Relaxed surfaces of PtGe (Pnma)

Miller indices refer to the conventional cell with roughly a = 5.7 Å, b = 3.7 Å, c = 6.1 Å. A slab's termination, or an adsorbate's site, needn't be the most stable one. Unless it was free, the lattice is the bulk crystal's, which may come from another functional.

A (011) slab (12 Ge and 12 Pt atoms), relaxed in RPBE:
24
Lattice="5.8677 0 0 0 7.2752 0 0 0 22.8522" pbc="T T F"
Ge 4.029 0.843 7.098
Ge 4.772 4.48 7.098
Pt 5.826 2.303 8.213
Pt 2.975 5.94 8.213
Pt 3.003 3.022 8.357
Pt 5.798 6.66 8.357
Ge 1.859 0.847 9.034
Ge 1.074 4.485 9.034
Ge 4.692 2.653 10.405
Ge 4.11 6.29 10.405
Pt 2.867 1.102 11.382
Pt 0.067 4.74 11.382
Pt 5.801 0.579 11.47
Pt 3 4.216 11.47
Ge 1.176 2.666 12.448
Ge 1.758 6.304 12.448
Ge 4.793 0.834 13.818
Ge 4.008 4.472 13.818
Pt 2.864 2.297 14.495
Pt 0.07 5.934 14.495
Pt 0.042 3.016 14.639
Pt 2.892 6.653 14.639
Ge 1.095 0.838 15.754
Ge 1.838 4.476 15.754

A (011) slab with CO added as an adsorbate (1 C, 12 Ge, 1 O and 12 Pt atoms), relaxed in RPBE with the first 14 atoms held:
26
Lattice="5.8677 0 0 0 7.2752 0 0 0 22.8522" pbc="T T F"
Ge 4.029 0.843 5.848
Ge 4.772 4.48 5.848
Pt 5.826 2.303 6.963
Pt 2.975 5.94 6.963
Pt 3.003 3.022 7.107
Pt 5.798 6.66 7.107
Ge 1.859 0.847 7.784
Ge 1.074 4.485 7.784
Ge 4.692 2.653 9.155
Ge 4.11 6.29 9.155
Pt 2.867 1.102 10.132
Pt 0.067 4.74 10.132
Pt 5.801 0.579 10.22
Pt 3 4.216 10.22
Ge 1.79 6.309 11.169
Ge 1.156 2.676 11.305
Ge 4.191 4.471 12.452
Ge 4.936 0.869 12.582
Pt 2.94 2.297 13.15
Pt 0.221 5.962 13.221
Pt 3.07 6.647 13.307
Pt 0.13 3.024 13.717
Ge 2.158 4.5 14.48
Ge 1.339 0.702 14.57
C 5.363 3.131 15.543
O 5.05 3.169 16.654

A (011) slab with CO added as an adsorbate (1 C, 12 Ge, 1 O and 12 Pt atoms), relaxed in RPBE with the first 14 atoms held:
26
Lattice="5.8677 0 0 0 7.2752 0 0 0 22.8522" pbc="T T F"
Ge 4.029 0.843 5.848
Ge 4.772 4.48 5.848
Pt 5.826 2.303 6.963
Pt 2.975 5.94 6.963
Pt 3.003 3.022 7.107
Pt 5.798 6.66 7.107
Ge 1.859 0.847 7.784
Ge 1.074 4.485 7.784
Ge 4.692 2.653 9.155
Ge 4.11 6.29 9.155
Pt 2.867 1.102 10.132
Pt 0.067 4.74 10.132
Pt 5.801 0.579 10.22
Pt 3 4.216 10.22
Ge 1.757 6.312 11.209
Ge 1.18 2.687 11.29
Ge 4.816 0.78 12.525
Ge 4.017 4.459 12.513
Pt 0.087 5.9 13.227
Pt 2.938 6.632 13.391
Pt 3.015 2.3 13.616
Pt 0.049 2.957 13.609
Ge 1.166 0.706 14.619
Ge 1.818 4.551 14.623
C 4.49 2.708 15.108
O 4.397 2.692 16.281
